Relaxed structures from a DFT study of the aqueous cleavage of the Si-O bond of SiF3-OSi(OH)3 (a cluster model of SiO2) by HF2⁻; 3 further explicit waters

They can include metastable forms and fragments. Learned potentials proposed many of the starting structures.

The reactants' complex (5 F, 10 H, 7 O and 2 Si atoms, charge -1, singlet), relaxed in B3LYP-D4 in a continuum of water:
24
pbc="F F F"
O -0.101 2.376 -1.024
Si -0.51 0.817 -0.895
O -1.426 0.608 0.442
O -1.22 0.362 -2.275
O 0.848 -0.115 -0.696
Si 1.906 -0.919 0.15
F 1.366 -1.428 1.55
F 3.167 -0.011 0.487
F 2.479 -2.168 -0.638
F -0.465 -3 -0.298
F -2.024 -1.847 0.914
O -0.872 -2.223 -2.818
O 1.289 3.221 1.101
O -0.098 1.514 2.732
H 0.425 2.766 -0.27
H -1.713 -0.327 0.659
H -1.144 -0.6 -2.537
H -1.227 -2.457 0.303
H -1.66 -2.676 -3.154
H -0.724 -2.595 -1.915
H 2.206 2.912 1.038
H 0.87 2.65 1.793
H -0.672 1.178 2.007
H -0.701 1.96 3.346

The products' complex (5 F, 10 H, 7 O and 2 Si atoms, charge -1, singlet), relaxed in B3LYP-D4 in a continuum of water:
24
pbc="F F F"
O 2.997 0.137 1.253
Si 2.34 0.662 -0.147
O 2.045 -0.525 -1.234
O 3.483 1.653 -0.763
O 0.931 1.422 0.226
Si -0.674 -1.978 1.266
F 0.87 -1.491 1.8
F -1.229 -1.963 2.855
F -2.229 -2.259 0.693
F -0.28 -3.605 1.335
F -0.108 -1.875 -0.356
O -1.076 -0.131 1.162
O -0.737 2.163 -1.692
O -2.839 0.619 -0.703
H 2.422 -0.495 1.726
H 1.272 -1.093 -1.019
H 3.362 2.019 -1.651
H 0.355 1.741 -0.532
H -0.304 0.453 0.928
H -1.793 0.1 0.506
H -0.473 1.836 -2.566
H -1.53 1.634 -1.448
H -3.629 1.089 -0.391
H -3.173 -0.112 -1.249

An intermediate (5 F, 10 H, 7 O and 2 Si atoms, charge -1, singlet), relaxed in B3LYP-D4 in a continuum of water:
24
pbc="F F F"
O -1.631 -2.001 -0.545
Si -1.355 -0.543 0.122
O -2.835 0.091 0.335
O -0.524 -0.654 1.551
O -0.381 0.342 -0.82
Si 0.613 1.625 -1.035
F 1.923 1.838 -0.085
F -0.271 2.625 0.032
F 0.306 2.681 -2.238
F 1.595 0.731 -2.116
F 0.525 -3.238 -1.527
O 2.19 -1.205 1.451
O -2.794 2.681 1.083
O 2.312 -1.72 -1.163
H -0.861 -2.502 -0.902
H -2.894 1.027 0.664
H -0.948 -1.116 2.29
H 2.088 -0.863 -1.589
H 1.335 -2.556 -1.373
H 1.239 -0.975 1.559
H -1.882 2.832 0.762
H -2.749 2.818 2.042
H 2.673 -0.396 1.681
H 2.326 -1.524 -0.181

An intermediate (5 F, 10 H, 7 O and 2 Si atoms, charge -1, singlet), relaxed in B3LYP-D4 in a continuum of water:
24
pbc="F F F"
O 0.761 -2.238 -1.188
Si 0.838 -0.648 -1.531
O 0.733 -0.38 -3.136
O 2.227 0.062 -1.103
O -0.405 0.074 -0.671
Si -2.203 -0.542 -0.369
F -3.759 -1.079 -0.089
F -2.713 0.971 -0.885
F -2.018 0.054 1.214
F -2.163 -1.118 -1.954
F -1.529 -2.024 0.157
O 0.294 -0.546 2.599
O 0.144 2.373 0.287
O 2.194 0.973 1.427
H -0.011 -2.485 -0.636
H 0.016 -0.816 -3.621
H 2.336 0.354 -0.159
H -0.229 1.027 -0.314
H 0.12 -0.364 3.535
H -0.546 -0.334 2.137
H 0.404 3.007 -0.4
H 0.977 2.135 0.758
H 1.568 0.404 1.95
H 2.963 1.139 1.992

An intermediate (5 F, 10 H, 7 O and 2 Si atoms, charge -1, singlet), relaxed in B3LYP-D4 in a continuum of water:
24
pbc="F F F"
O 0.436 -1.338 -1.949
Si -0.936 -0.924 -1.143
O -1.675 0.335 -1.93
O -1.955 -2.213 -1.233
O -0.671 -0.408 0.34
Si -0.292 -1.073 1.902
F 0.141 -1.652 3.441
F 0.227 0.529 2.401
F -0.748 -2.648 1.412
F -1.857 -0.744 2.473
F 1.344 -1.391 1.39
O 1.11 2.065 0.559
O 2.38 0.092 -0.522
O -0.75 2.76 -1.027
H 1.235 -0.839 -1.675
H -1.758 0.292 -2.895
H -1.839 -2.841 -0.499
H 1.687 1.393 0.051
H 0.338 2.357 -0.074
H 0.704 1.519 1.305
H 2.154 -0.522 0.221
H 3.346 0.094 -0.602
H -1.465 3.224 -0.563
H -1.156 1.931 -1.382

An intermediate (5 F, 10 H, 7 O and 2 Si atoms, charge -1, singlet), relaxed in B3LYP-D4 in a continuum of water:
24
pbc="F F F"
O 2.404 1.61 0.249
Si 0.842 1.487 0.746
O 0.777 2.178 2.238
O -0.036 2.364 -0.314
O 0.381 -0.07 0.761
Si -0.87 -0.931 1.625
F -0.005 -1.036 3.061
F -2.208 -1.748 2.263
F -0.247 -2.388 1.044
F -1.377 0.752 -1.892
F -1.581 0.553 2.094
O 0.38 -0.408 -3.033
O -1.933 -0.85 0.009
O 1.604 -1.51 -1.138
H 3.086 1.182 0.787
H -0.046 1.989 2.718
H -0.574 1.842 -0.962
H -0.416 0.139 -2.551
H 0.975 0.23 -3.464
H 0.923 -0.895 -2.275
H -1.714 -0.19 -0.721
H -2.889 -0.806 0.168
H 1.178 -1.053 -0.36
H 1.346 -2.442 -1.053

An intermediate (5 F, 10 H, 7 O and 2 Si atoms, charge -1, singlet), relaxed in B3LYP-D4 in a continuum of water:
24
pbc="F F F"
O 1.966 2.221 0.456
Si 0.419 1.759 0.684
O -0.089 2.42 2.085
O -0.419 2.231 -0.612
O 0.381 0.085 0.808
Si -0.966 -1.007 1.569
F -0.431 -0.571 3.088
F -2.184 -1.98 2.162
F 0.117 -2.277 1.444
F -1.539 0.318 -1.868
F -1.965 0.341 1.454
O 0.649 -0.586 -3.035
O -1.507 -1.409 -0.165
O 1.972 -1.043 -0.758
H 2.598 2.118 1.183
H -0.956 2.131 2.411
H -0.898 1.525 -1.143
H -0.192 -0.203 -2.674
H 1.05 0.122 -3.561
H 1.534 -0.917 -1.649
H -1.069 -2.185 -0.551
H -1.54 -0.659 -0.903
H 1.064 -0.431 0.188
H 2.006 -2.001 -0.613
